Relaxed point defects in SnHf7O16 (P2)

Each is one defect in a periodic cell, named by the atoms that it adds and removes. Nearby atoms may have rearranged, and its site needn't be the most stable one. Unless it was free, the lattice is the bulk crystal's, which may come from another functional.

One O vacancy (Hf28O63Sn4, charge +1, atomic moments summing to 0.5 μB), loosely relaxed in r2SCAN:
95
Lattice="-0.0321 0 10.4409 -9.7686 0 -5.2077 0 -11.4727 0" pbc="T T T"
O -8.441 -9.225 -4.325
O -8.662 -6.322 -4.316
O -8.674 -0.668 -4.31
Hf -7.332 -9.621 -2.61
Hf -9.765 -6.749 -2.593
Hf -9.769 -1.024 -2.589
Hf -7.261 -3.902 -2.505
O -8.668 -10.852 -1.696
O -3.803 -10.851 -1.737
O -8.411 -7.977 -1.719
O -3.526 -7.987 -1.717
O -8.681 -5.096 -1.708
O -3.784 -5.12 -1.704
O -8.415 -2.266 -1.704
O -3.545 -2.249 -1.728
O -6.216 -9.216 -0.897
O -5.995 -6.342 -0.899
O -6.211 -3.485 -0.858
O -5.999 -0.626 -0.905
Sn -9.782 -10.484 0.015
Sn -4.89 -10.49 -0.014
Sn -0.001 -10.501 0.001
Hf -7.328 -7.611 0.001
Hf -2.462 -7.646 0.011
Hf -4.86 -4.768 0.033
Hf -2.439 -1.876 -0.007
Hf -7.345 -1.836 0.039
O -8.455 -9.214 0.907
O -3.554 -9.231 0.893
O -8.682 -6.353 0.893
O -3.794 -6.369 0.911
O -8.438 -3.476 0.916
O -3.544 -3.486 0.904
O -8.679 -0.608 0.93
O -3.779 -0.619 0.881
O -5.99 -10.842 1.7
O -1.091 -10.847 1.722
O -6.259 -7.978 1.726
O -1.358 -7.971 1.723
O -5.992 -5.107 1.737
O -1.098 -5.101 1.707
O -1.338 -2.255 1.713
O -6.257 -2.234 1.754
Hf -7.339 -9.625 2.618
Hf -2.433 -9.614 2.621
Hf -9.77 -6.781 2.579
Hf -4.908 -6.765 2.634
Hf -7.351 -3.89 2.632
Hf -2.453 -3.882 2.625
Hf -4.864 -1.001 2.58
O -8.677 -10.864 3.533
O -3.788 -10.841 3.506
O -8.433 -7.986 3.504
O -3.532 -7.975 3.504
O -8.703 -5.126 3.511
O -3.81 -5.107 3.515
O -3.549 -2.24 3.499
O -8.463 -2.26 3.559
O -6.227 -9.207 4.328
O -1.338 -9.21 4.335
O -6.013 -6.35 4.334
O -1.109 -6.341 4.316
O -1.358 -3.474 4.332
O -5.997 -0.579 4.289
O -1.113 -0.613 4.323
O -6.297 -3.481 4.382
Sn -4.888 -10.463 5.219
Hf -7.357 -7.608 5.227
Hf -2.46 -7.589 5.22
Hf -4.917 -4.739 5.228
Hf -0.02 -4.722 5.222
Hf -7.293 -1.775 5.18
Hf -2.462 -1.848 5.222
O -3.572 -9.207 6.117
O -3.811 -6.345 6.128
O -3.579 -3.475 6.111
O -3.822 -0.618 6.118
O -6.035 -10.865 6.906
O -1.118 -10.852 6.938
O -6.275 -7.982 6.944
O -1.384 -7.982 6.94
O -1.117 -5.118 6.934
O -6.323 -2.268 6.936
O -1.374 -2.25 6.938
O -6.012 -5.108 6.951
Hf -2.467 -9.625 7.829
Hf -4.914 -6.767 7.835
Hf -2.488 -3.89 7.811
Hf -4.93 -1.022 7.826
Hf -0.032 -1.024 7.839
O -1.132 -6.368 9.534
O -1.385 -3.5 9.538
O -1.141 -0.62 9.535
O -1.363 -9.23 9.551
Hf -0.116 -4.836 10.383

One O vacancy (Hf28O63Sn4), loosely relaxed in r2SCAN:
95
Lattice="-0.0321 0 10.4409 -9.7686 0 -5.2077 0 -11.4727 0" pbc="T T T"
O -8.409 -9.207 -4.324
O -8.671 -6.353 -4.305
O -8.424 -3.488 -4.314
O -8.654 -0.616 -4.301
Hf -7.308 -9.599 -2.612
Hf -9.771 -6.759 -2.591
Hf -4.913 -6.796 -2.617
Hf -7.33 -3.892 -2.599
Hf -9.774 -1.01 -2.596
O -8.688 -10.822 -1.712
O -3.775 -10.849 -1.705
O -8.43 -7.987 -1.698
O -3.53 -7.978 -1.721
O -8.68 -5.113 -1.699
O -3.808 -5.121 -1.728
O -8.425 -2.243 -1.712
O -3.536 -2.246 -1.715
O -6.193 -9.196 -0.909
O -5.99 -6.357 -0.898
O -6.234 -3.487 -0.885
O -5.998 -0.61 -0.899
Sn -9.781 -10.485 0.012
Sn -4.887 -10.488 0.002
Hf -7.34 -7.599 0.003
Hf -2.445 -7.604 0.003
Hf -4.89 -4.742 -0.002
Hf -0.002 -4.735 0.002
Hf -7.335 -1.864 0.01
Hf -2.443 -1.86 0.005
O -8.441 -9.222 0.902
O -3.56 -9.218 0.895
O -8.686 -6.357 0.914
O -3.795 -6.357 0.902
O -8.439 -3.488 0.905
O -3.547 -3.49 0.894
O -8.681 -0.621 0.91
O -3.789 -0.617 0.909
O -5.995 -10.836 1.717
O -1.104 -10.841 1.715
O -6.263 -7.97 1.727
O -1.364 -7.976 1.722
O -5.99 -5.109 1.723
O -1.102 -5.11 1.719
O -6.247 -2.241 1.733
O -1.354 -2.242 1.724
Hf -7.338 -9.609 2.63
Hf -2.454 -9.615 2.615
Hf -9.789 -6.758 2.627
Hf -4.899 -6.756 2.617
Hf -7.343 -3.888 2.621
Hf -2.455 -3.887 2.614
Hf -9.789 -1.017 2.621
Hf -4.899 -1.008 2.62
O -8.688 -10.847 3.515
O -3.803 -10.839 3.514
O -8.434 -7.984 3.533
O -3.535 -7.972 3.502
O -8.692 -5.116 3.521
O -3.803 -5.112 3.518
O -8.443 -2.247 3.513
O -3.553 -2.242 3.502
O -6.223 -9.203 4.332
O -1.352 -9.22 4.336
O -6 -6.359 4.332
O -1.112 -6.356 4.325
O -6.249 -3.491 4.34
O -1.36 -3.488 4.332
O -6.013 -0.612 4.329
O -1.119 -0.621 4.322
Sn -9.789 -10.485 5.235
Sn -4.91 -10.476 5.228
Hf -2.461 -7.604 5.225
Hf -4.912 -4.75 5.232
Hf -0.018 -4.738 5.224
Hf -7.351 -1.867 5.232
Hf -2.463 -1.864 5.224
Hf -7.344 -7.58 5.256
O -3.574 -9.219 6.121
O -3.825 -6.376 6.137
O -3.568 -3.494 6.119
O -3.806 -0.617 6.127
O -6 -10.827 6.947
O -1.114 -10.84 6.938
O -1.38 -7.977 6.947
O -6.03 -5.148 6.942
O -1.12 -5.116 6.94
O -6.255 -2.253 6.949
O -1.375 -2.247 6.946
Hf -2.467 -9.617 7.833
Hf -2.475 -3.892 7.835
Hf -4.91 -1.016 7.836
O -1.128 -6.356 9.546
O -1.127 -0.618 9.541
O -1.36 -9.217 9.551
O -1.377 -3.488 9.551

One O vacancy (Hf56O127Sn8, charge +2), relaxed in r2SCAN:
191
Lattice="-9.7525 0 -10.4281 9.8168 0 -10.4536 9.7846 -11.4727 -0.0128" pbc="T T T"
O 6.058 -6.364 -19.985
O 1.171 -0.606 -19.965
O 8.74 -10.841 -19.168
O 3.862 -5.111 -19.159
Hf 4.951 -6.756 -18.269
Hf 2.509 -3.881 -18.266
Hf 0.062 -1.019 -18.262
Hf 7.418 -9.628 -18.226
O 10.939 -10.836 -17.376
O 6.32 -7.979 -17.382
O 1.15 -5.103 -17.374
O 6.05 -5.113 -17.368
O 1.403 -2.243 -17.352
O 3.853 -6.358 -16.557
O 8.749 -6.35 -16.58
O -1.06 -0.602 -16.558
O 3.845 -0.617 -16.557
O 8.51 -9.22 -16.535
O 3.594 -3.484 -16.532
Sn 4.949 -10.497 -15.665
Sn 9.845 -10.494 -15.652
Hf 2.52 -7.623 -15.68
Hf 7.387 -7.588 -15.656
Hf 0.047 -4.711 -15.669
Hf 4.937 -4.739 -15.651
Hf -2.401 -1.852 -15.668
Hf 2.505 -1.864 -15.643
O 6.278 -9.221 -14.782
O 11.174 -9.217 -14.776
O 1.168 -6.35 -14.797
O 6.034 -6.35 -14.751
O 10.931 -6.35 -14.774
O 6.277 -3.473 -14.767
O -3.742 -0.616 -14.752
O 6.072 -0.602 -14.801
O 1.381 -3.474 -14.719
O 1.159 -0.62 -14.735
O 3.826 -10.849 -13.962
O 13.643 -10.832 -13.986
O 8.727 -5.113 -13.956
O 8.748 -10.844 -13.93
O 3.571 -7.976 -13.939
O 8.466 -7.972 -13.943
O -1.043 -5.121 -13.942
O 3.83 -5.092 -13.923
O -1.308 -2.244 -13.943
O 3.568 -2.236 -13.882
Hf 0.084 -6.806 -13.162
Hf 7.383 -9.609 -13.055
Hf 12.286 -9.625 -13.064
Hf 9.834 -6.76 -13.052
Hf -2.413 -3.884 -13.061
Hf 7.376 -3.891 -13.05
Hf 4.998 -1.005 -13.127
Hf 2.49 -9.622 -13.045
Hf 4.927 -6.755 -13.044
Hf 2.471 -3.89 -13.02
Hf -4.842 -1.008 -13.027
Hf 0.037 -1.032 -13.041
O 15.839 -10.852 -12.175
O 6.023 -10.831 -12.159
O 1.395 -7.973 -12.161
O 6.296 -7.968 -12.164
O 11.193 -7.991 -12.172
O 1.109 -5.139 -12.159
O 10.923 -5.111 -12.168
O 6.266 -2.249 -12.159
O 10.965 -10.884 -12.131
O 1.133 -10.837 -12.14
O -3.753 -5.113 -12.145
O 6.008 -5.096 -12.149
O -3.491 -2.242 -12.15
O 1.363 -2.26 -12.05
O 13.403 -9.21 -11.352
O -1.126 -6.428 -11.405
O 3.859 -0.539 -11.428
O 3.591 -9.205 -11.329
O 8.49 -9.223 -11.332
O 8.723 -6.354 -11.35
O 13.611 -6.359 -11.335
O 3.814 -6.338 -11.338
O -1.311 -3.5 -11.338
O 8.463 -3.489 -11.332
O -5.963 -0.609 -11.328
O -1.073 -0.623 -11.34
O 8.709 -0.619 -11.337
O 3.463 -3.488 -11.209
Hf -0.176 -4.972 -10.579
Sn 9.81 -10.51 -10.452
Sn 14.738 -10.47 -10.466
Hf 2.599 -1.683 -10.526
Sn 0.032 -10.484 -10.425
Sn 4.922 -10.483 -10.44
Hf -2.471 -7.684 -10.401
Hf 2.478 -7.591 -10.444
Hf 7.376 -7.596 -10.445
Hf 12.258 -7.613 -10.445
Hf -4.861 -4.734 -10.427
Hf 4.918 -4.739 -10.431
Hf 9.822 -4.737 -10.447
Hf -7.308 -1.861 -10.424
Hf -2.412 -1.865 -10.422
Hf 7.369 -1.87 -10.44
O 11.155 -9.258 -9.566
O 6.256 -9.216 -9.557
O 10.912 -6.365 -9.551
O 1.146 -6.258 -9.553
O 5.983 -0.641 -9.558
O 1.341 -9.182 -9.542
O 16.039 -9.235 -9.532
O 6.008 -6.35 -9.543
O -3.502 -3.49 -9.539
O 6.244 -3.479 -9.538
O 11.161 -3.482 -9.549
O 1.125 -0.714 -9.533
O -3.747 -0.615 -9.527
O 13.559 -10.906 -8.806
O 8.732 -10.866 -8.729
O 3.818 -10.835 -8.727
O -1.325 -7.973 -8.707
O 3.546 -7.964 -8.727
O 8.451 -7.978 -8.723
O 13.352 -7.998 -8.731
O -1.063 -5.104 -8.744
O 3.815 -5.105 -8.712
O 8.71 -5.115 -8.736
O -1.264 -2.277 -8.731
O 3.439 -2.312 -8.735
O -6.216 -2.241 -8.703
O 8.455 -2.242 -8.72
Hf 7.371 -9.624 -7.855
Hf 2.462 -9.61 -7.835
Hf 12.259 -9.63 -7.849
Hf 4.919 -6.77 -7.835
Hf 9.813 -6.754 -7.834
Hf 0.034 -6.745 -7.82
Hf -2.427 -3.888 -7.815
Hf 7.363 -3.892 -7.84
Hf -4.868 -1.012 -7.82
Hf 0.036 -1.027 -7.798
Hf 4.888 -1.038 -7.844
Hf 2.647 -3.93 -7.575
O 15.771 -10.867 -6.98
O 6.016 -10.836 -6.952
O 6.273 -7.987 -6.951
O 11.177 -7.992 -6.965
O 1.415 -2.296 -6.958
O -3.497 -2.24 -6.952
O 6.247 -2.243 -6.954
O 10.922 -10.863 -6.928
O 1.386 -7.96 -6.94
O 1.127 -5.084 -6.946
O 6.021 -5.126 -6.929
O 3.585 -9.189 -6.132
O 8.476 -9.222 -6.13
O 13.373 -9.234 -6.132
O 8.71 -6.35 -6.119
O 3.776 -6.302 -6.147
O -1.316 -3.487 -6.111
O 8.451 -3.475 -6.125
O -1.07 -0.622 -6.105
O 3.794 -0.623 -6.141
O 3.657 -3.46 -6.012
Sn 4.91 -10.465 -5.251
Sn 9.798 -10.478 -5.223
Hf 2.462 -7.596 -5.215
Hf 7.363 -7.618 -5.249
Hf 4.986 -4.807 -5.165
Hf 0.014 -4.736 -5.2
Hf -2.41 -1.879 -5.22
Hf 2.448 -1.806 -5.164
O 6.246 -9.223 -4.345
O 11.116 -9.2 -4.326
O 6.017 -6.385 -4.303
O 1.379 -3.478 -4.344
O 6.262 -3.482 -4.333
O 1.114 -0.594 -4.292
O 8.696 -10.85 -3.514
O 3.543 -7.977 -3.502
O 8.439 -8 -3.528
O 3.816 -5.121 -3.491
O -1.338 -2.248 -3.487
O 3.541 -2.221 -3.486
Hf 7.353 -9.62 -2.628
Hf 4.888 -6.771 -2.578
Hf 2.46 -3.887 -2.606
Hf -0.005 -1.016 -2.58
O 6.246 -8.006 -1.714
O 1.354 -2.247 -1.715
O 8.442 -9.235 -0.892
O 3.552 -3.483 -0.892

One O vacancy (Hf28O63Sn4, charge +2), relaxed in HSE06:
95
Lattice="-0.0321 0 10.4409 -9.7686 0 -5.2077 0 -11.4727 0" pbc="T T T"
O -8.445 -9.228 -4.336
O -8.675 -6.281 -4.342
O -8.678 -0.703 -4.302
Hf -7.336 -9.617 -2.621
Hf -9.763 -6.728 -2.593
Hf -9.763 -1.014 -2.563
Hf -7.147 -3.903 -2.337
O -3.836 -10.852 -1.767
O -8.665 -10.845 -1.681
O -8.405 -7.967 -1.736
O -3.547 -8.005 -1.723
O -8.677 -5.062 -1.73
O -3.788 -5.117 -1.699
O -8.382 -2.284 -1.701
O -3.547 -2.244 -1.742
O -6.214 -9.213 -0.906
O -6.012 -6.306 -0.91
O -6.005 -0.626 -0.913
O -6.157 -3.462 -0.756
Sn -9.783 -10.471 0.026
Sn -4.894 -10.499 -0.034
Sn -0.006 -10.514 0.004
Hf -2.504 -7.718 0.019
Hf -7.313 -7.62 -0.014
Hf -2.428 -1.901 -0.014
Hf -4.813 -4.805 0.076
Hf -7.344 -1.804 0.084
O -3.772 -0.626 0.849
O -3.555 -9.266 0.896
O -8.462 -9.197 0.912
O -3.804 -6.402 0.923
O -8.674 -6.346 0.856
O -8.431 -3.459 0.935
O -3.52 -3.491 0.918
O -8.681 -0.588 0.949
O -5.981 -10.839 1.676
O -1.07 -10.848 1.734
O -6.262 -7.975 1.724
O -1.355 -7.966 1.718
O -1.095 -5.096 1.689
O -1.3 -2.265 1.708
O -5.984 -5.096 1.769
O -6.274 -2.21 1.801
Hf -9.745 -6.809 2.503
Hf -7.332 -9.626 2.613
Hf -2.409 -9.604 2.637
Hf -2.441 -3.876 2.642
Hf -4.825 -0.981 2.552
Hf -4.923 -6.764 2.658
Hf -7.358 -3.88 2.653
O -3.775 -10.832 3.502
O -8.432 -7.989 3.495
O -3.525 -7.972 3.503
O -8.735 -5.136 3.499
O -3.819 -5.096 3.522
O -3.536 -2.23 3.491
O -8.662 -10.877 3.556
O -8.468 -2.253 3.615
O -5.967 -0.517 4.241
O -6.22 -9.186 4.318
O -1.332 -9.199 4.346
O -6.022 -6.338 4.348
O -1.098 -6.323 4.307
O -1.354 -3.456 4.339
O -1.106 -0.601 4.339
O -6.368 -3.471 4.452
Hf -7.234 -1.664 5.137
Sn -4.876 -10.434 5.211
Hf -7.366 -7.608 5.223
Hf -2.462 -7.568 5.213
Hf -4.931 -4.733 5.234
Hf -0.018 -4.701 5.223
Hf -2.465 -1.835 5.226
O -3.571 -9.193 6.104
O -3.822 -6.332 6.129
O -3.595 -3.457 6.1
O -3.846 -0.613 6.105
O -6.062 -10.887 6.863
O -1.111 -10.852 6.945
O -6.284 -7.978 6.938
O -1.391 -7.995 6.925
O -1.113 -5.124 6.92
O -6.401 -2.299 6.932
O -1.379 -2.249 6.939
O -6.016 -5.092 6.966
Hf -2.475 -9.626 7.816
Hf -4.918 -6.757 7.832
Hf -2.506 -3.887 7.784
Hf -4.943 -1.022 7.816
Hf -0.04 -1.026 7.849
O -1.189 -6.449 9.464
O -1.403 -3.522 9.519
O -1.138 -0.627 9.54
O -1.386 -9.265 9.553
Hf -0.255 -4.991 10.285

One O vacancy (Hf28O63Sn4, charge +1, atomic moments summing to 0.4 μB), relaxed in HSE06:
95
Lattice="-0.0321 0 10.4409 -9.7686 0 -5.2077 0 -11.4727 0" pbc="T T T"
O -8.437 -9.23 -4.33
O -8.669 -6.325 -4.322
O -8.674 -0.663 -4.315
Hf -7.331 -9.615 -2.609
Hf -9.767 -6.741 -2.593
Hf -9.767 -1.021 -2.591
Hf -7.253 -3.895 -2.49
O -8.675 -10.847 -1.698
O -3.811 -10.845 -1.734
O -8.407 -7.974 -1.724
O -3.523 -7.986 -1.722
O -8.682 -5.094 -1.713
O -3.79 -5.116 -1.709
O -8.408 -2.263 -1.707
O -3.54 -2.244 -1.731
O -6.217 -9.223 -0.891
O -5.988 -6.349 -0.893
O -5.995 -0.626 -0.9
O -6.213 -3.486 -0.849
Sn -9.781 -10.489 0.013
Sn -4.89 -10.494 -0.012
Sn -0.002 -10.502 -0.001
Hf -2.467 -7.654 0.012
Hf -7.327 -7.617 0.001
Hf -4.859 -4.773 0.035
Hf -2.438 -1.882 -0.008
Hf -7.344 -1.842 0.039
O -8.452 -9.222 0.899
O -3.552 -9.239 0.889
O -8.686 -6.358 0.888
O -3.799 -6.375 0.909
O -8.432 -3.48 0.915
O -3.537 -3.489 0.901
O -8.682 -0.611 0.926
O -3.782 -0.62 0.88
O -5.982 -10.837 1.702
O -1.083 -10.843 1.72
O -6.262 -7.976 1.73
O -1.362 -7.971 1.725
O -5.988 -5.105 1.743
O -1.093 -5.101 1.708
O -1.34 -2.253 1.714
O -6.262 -2.23 1.76
Hf -7.34 -9.618 2.615
Hf -2.432 -9.609 2.622
Hf -9.77 -6.773 2.573
Hf -4.908 -6.757 2.633
Hf -7.352 -3.883 2.635
Hf -2.451 -3.877 2.624
Hf -4.864 -0.997 2.581
O -8.684 -10.857 3.532
O -3.796 -10.836 3.507
O -8.428 -7.982 3.5
O -3.528 -7.975 3.5
O -8.711 -5.124 3.509
O -3.815 -5.104 3.513
O -3.544 -2.237 3.495
O -8.459 -2.255 3.56
O -6.23 -9.214 4.333
O -1.339 -9.218 4.34
O -6.006 -6.355 4.339
O -1.101 -6.347 4.32
O -1.362 -3.478 4.335
O -5.992 -0.58 4.293
O -1.108 -0.616 4.325
O -6.308 -3.484 4.392
Sn -4.89 -10.465 5.221
Hf -7.356 -7.611 5.227
Hf -2.459 -7.594 5.219
Hf -4.918 -4.744 5.23
Hf -0.019 -4.727 5.222
Hf -2.461 -1.854 5.222
Hf -7.29 -1.772 5.179
O -3.57 -9.213 6.11
O -3.818 -6.351 6.123
O -3.576 -3.477 6.107
O -3.826 -0.618 6.114
O -6.027 -10.859 6.908
O -1.11 -10.845 6.937
O -6.281 -7.978 6.947
O -1.388 -7.982 6.941
O -1.113 -5.116 6.935
O -6.329 -2.266 6.939
O -1.377 -2.245 6.942
O -6.013 -5.105 6.956
Hf -2.468 -9.619 7.827
Hf -4.914 -6.758 7.836
Hf -2.488 -3.883 7.809
Hf -4.929 -1.016 7.827
Hf -0.032 -1.017 7.838
O -1.132 -6.38 9.53
O -1.39 -3.503 9.539
O -1.137 -0.619 9.537
O -1.367 -9.236 9.554
Hf -0.132 -4.852 10.375

One O vacancy (Hf28O63Sn4), loosely relaxed in HSE06:
95
Lattice="-0.0321 0 10.4409 -9.7686 0 -5.2077 0 -11.4727 0" pbc="T T T"
Hf -9.76 -4.717 -5.199
O -8.44 -9.217 -4.326
O -8.661 -6.322 -4.315
O -8.671 -0.624 -4.324
Hf -7.333 -9.607 -2.603
Hf -4.883 -6.752 -2.604
Hf -9.773 -6.739 -2.605
Hf -7.33 -3.89 -2.603
Hf -9.753 -1.046 -2.619
O -8.676 -10.851 -1.715
O -3.795 -10.837 -1.711
O -8.413 -7.968 -1.722
O -3.517 -7.973 -1.723
O -8.687 -5.107 -1.706
O -3.793 -5.11 -1.716
O -8.431 -2.262 -1.683
O -3.536 -2.24 -1.725
O -6.224 -9.222 -0.883
O -5.988 -6.359 -0.888
O -6.23 -3.477 -0.884
O -5.991 -0.618 -0.893
Sn -9.779 -10.51 0
Sn -4.891 -10.488 0.004
Sn -0.003 -10.49 -0.001
Hf -7.343 -7.611 0.009
Hf -2.444 -7.609 0.002
Hf -4.893 -4.746 0.005
Hf -7.332 -1.868 0.013
Hf -2.452 -1.86 -0.001
O -8.451 -9.233 0.888
O -3.554 -9.225 0.889
O -8.697 -6.36 0.906
O -3.797 -6.358 0.901
O -8.433 -3.494 0.912
O -3.551 -3.487 0.89
O -8.68 -0.623 0.919
O -3.798 -0.618 0.902
O -5.989 -10.833 1.721
O -1.091 -10.842 1.714
O -6.268 -7.971 1.732
O -1.367 -7.969 1.724
O -5.992 -5.107 1.727
O -1.088 -5.088 1.712
O -1.377 -2.239 1.722
O -6.262 -2.237 1.753
Hf -7.35 -9.609 2.616
Hf -2.442 -9.614 2.611
Hf -4.898 -6.751 2.615
Hf -7.346 -3.885 2.629
Hf -2.463 -3.875 2.611
Hf -4.898 -1.001 2.62
O -8.702 -10.838 3.519
O -3.801 -10.834 3.511
O -8.429 -7.971 3.503
O -3.53 -7.972 3.497
O -8.706 -5.107 3.523
O -3.814 -5.108 3.507
O -8.465 -2.26 3.537
O -3.549 -2.24 3.501
O -6.24 -9.22 4.339
O -1.343 -9.231 4.336
O -6.002 -6.357 4.33
O -1.104 -6.359 4.32
O -6.261 -3.483 4.347
O -1.369 -3.493 4.331
O -5.997 -0.616 4.333
O -1.101 -0.634 4.311
Sn -4.908 -10.492 5.225
Hf -7.355 -7.605 5.228
Hf -2.458 -7.61 5.22
Hf -4.912 -4.741 5.227
Hf -0.018 -4.737 5.224
Hf -7.359 -1.869 5.229
Hf -2.456 -1.86 5.218
O -3.575 -9.226 6.109
O -3.818 -6.361 6.117
O -3.561 -3.489 6.113
O -3.808 -0.621 6.127
O -6.01 -10.837 6.94
O -1.115 -10.841 6.928
O -6.281 -7.97 6.949
O -1.391 -7.971 6.95
O -6.01 -5.108 6.949
O -1.116 -5.107 6.943
O -1.373 -2.242 6.944
O -6.288 -2.248 6.958
Hf -2.468 -9.613 7.829
Hf -0.029 -6.744 7.837
Hf -2.474 -3.875 7.83
Hf -4.924 -1.006 7.832
Hf -0.027 -1.006 7.833
O -1.139 -0.613 9.537
O -1.363 -9.223 9.552
O -1.113 -6.353 9.562
O -1.378 -3.486 9.556
